Relaxed point defects in Ba5Ta4O15 (P-3m1)

Each is one defect in a periodic cell, named by the atoms that it adds and removes. Nearby atoms may have rearranged, and its site needn't be the most stable one. Unless it was free, the lattice is the bulk crystal's, which may come from another functional.

One O vacancy (Ba35O104Ta28, charge +2), loosely relaxed in r2SCAN:
167
Lattice="5.7997 0 -11.8501 2.8999 15.0681 0 14.4993 5.0227 0" pbc="T T T"
O 13.039 7.548 -11.844
O 15.95 7.59 -11.808
O 14.504 10.068 -11.831
O 15.934 12.543 -11.832
O 18.809 12.527 -11.812
O 17.386 15.067 -11.843
O 21.733 17.601 -11.847
Ta 14.384 11.787 -10.713
Ta 8.692 1.677 -10.631
Ta 11.564 6.695 -10.619
Ta 17.395 6.688 -10.646
Ta 8.682 11.737 -10.617
Ta 20.314 11.726 -10.649
Ta 17.384 16.764 -10.624
O 8.666 3.327 -9.591
O 7.24 5.872 -9.629
O 10.149 5.872 -9.573
O 13.01 5.873 -9.597
O 15.972 5.912 -9.576
O 18.828 5.866 -9.623
O 11.588 8.352 -9.585
O 7.251 10.901 -9.591
O 10.118 10.906 -9.587
O 13.055 10.914 -9.605
O 20.276 13.346 -9.581
O 8.682 13.38 -9.569
O 14.48 13.375 -9.605
O 10.146 15.942 -9.591
O 13.015 15.919 -9.588
O 15.963 15.921 -9.583
O 18.818 15.929 -9.592
O 17.38 18.411 -9.589
Ba 5.841 3.325 -9.493
O 17.529 8.369 -9.53
O 18.918 10.772 -9.536
O 15.907 10.909 -9.533
Ba 14.436 8.341 -9.378
Ba 8.691 8.388 -9.353
Ba 17.403 13.46 -9.378
Ba 20.279 18.43 -9.356
Ba 11.559 3.355 -9.341
Ba 11.542 13.427 -9.331
Ta 17.224 10.148 -8.434
Ta 8.627 5.028 -8.133
Ta 14.452 5.021 -8.134
Ta 11.588 10.064 -8.134
Ta 8.651 15.131 -8.13
Ta 14.489 15.064 -8.135
Ta 20.289 15.102 -8.134
O 5.642 1.746 -7.311
O 10.018 4.166 -7.263
O 13.03 4.214 -7.272
O 7.112 4.285 -7.314
O 8.667 6.669 -7.28
O 14.458 6.674 -7.287
O 16.2 9.126 -7.295
O 7.207 9.245 -7.273
O 10.186 9.224 -7.269
O 13.057 9.283 -7.297
O 17.605 11.543 -7.294
O 11.576 11.709 -7.276
O 13.063 14.248 -7.275
O 15.901 14.188 -7.294
O 7.249 14.278 -7.277
O 18.861 14.271 -7.283
O 10.09 14.353 -7.257
O 14.499 16.697 -7.266
O 20.287 16.734 -7.27
O 18.783 19.281 -7.273
Ba 11.56 6.696 -6.753
Ba 8.686 11.744 -6.755
Ba 17.314 6.598 -6.741
Ba 5.853 6.817 -6.732
Ba 14.422 11.764 -6.724
Ba 11.607 16.737 -6.746
Ba 17.381 16.757 -6.742
Ba 11.574 3.351 -5.109
Ba 8.71 8.399 -5.1
Ba 14.489 8.379 -5.132
Ba 5.776 13.381 -5.105
Ba 11.561 13.42 -5.099
Ba 17.394 13.394 -5.121
Ba 5.863 3.316 -5.014
O 4.358 0.816 -4.579
O 2.947 3.383 -4.639
O 8.667 3.391 -4.58
O 4.35 5.814 -4.631
O 7.277 5.865 -4.566
O 10.112 5.851 -4.589
O 13.05 5.858 -4.601
O 15.895 5.854 -4.585
O 5.787 8.416 -4.568
O 11.589 8.416 -4.602
O 4.36 10.876 -4.582
O 7.203 10.881 -4.585
O 10.163 10.878 -4.595
O 13.011 10.882 -4.596
O 15.991 10.865 -4.63
O 8.689 13.433 -4.589
O 14.482 13.429 -4.584
O 10.095 15.91 -4.574
O 13.056 15.888 -4.575
O 15.906 15.885 -4.591
O 17.37 18.454 -4.589
Ta 2.914 5.02 -3.768
Ta 8.698 5.035 -3.718
Ta 14.462 5.032 -3.742
Ta 5.783 10.064 -3.722
Ta 11.589 10.056 -3.745
Ta 8.677 15.068 -3.72
Ta 14.488 15.07 -3.726
Ba 2.884 1.691 -2.522
Ba 5.787 6.704 -2.505
Ba 11.587 6.708 -2.518
Ba 8.689 11.725 -2.532
Ba 14.506 11.717 -2.528
Ba 11.59 16.748 -2.495
Ba 17.371 16.746 -2.509
O 5.784 1.711 -2.271
O 4.362 4.179 -2.285
O 7.213 4.181 -2.267
O 10.154 4.183 -2.264
O 13.01 4.188 -2.267
O 2.897 6.735 -2.295
O 14.482 6.721 -2.282
O 4.315 9.211 -2.264
O 7.259 9.218 -2.251
O 10.112 9.205 -2.272
O 13.058 9.205 -2.291
O 15.924 9.188 -2.314
O 11.589 11.75 -2.27
O 5.782 11.758 -2.262
O 4.342 14.232 -2.284
O 7.211 14.225 -2.26
O 10.154 14.216 -2.255
O 15.953 14.227 -2.267
O 14.485 16.775 -2.266
O 8.704 6.729 -2.244
O 13.024 14.212 -2.246
Ta 14.496 8.374 -1.272
Ta 5.743 13.423 -1.265
Ta 5.785 3.361 -1.233
Ta 2.888 8.382 -1.248
Ta 8.679 8.38 -1.233
Ta 11.589 13.402 -1.236
Ta 14.484 18.42 -1.241
Ba 11.599 10.047 -0.09
O 1.431 2.522 -0.014
O 4.331 2.519 -0.004
O 7.233 2.517 -0.001
Ba 2.894 5.025 -0.028
O 5.776 5.03 -0.005
Ba 8.68 5.032 -0.001
Ba 14.482 5.029 -0.009
O 11.574 5.056 -0.002
O 4.325 7.537 0
O 13.035 7.547 -0.025
Ba 5.751 10.036 -0.005
O 2.88 10.053 -0.001
O 14.492 10.051 -0.033
O 4.337 12.574 -0.002
O 7.236 12.565 -0.012
O 15.915 12.555 -0.014
O 5.78 15.072 -0.005
Ba 8.69 15.108 -0.012
Ba 14.491 15.081 -0.001
O 13.033 17.593 -0.001
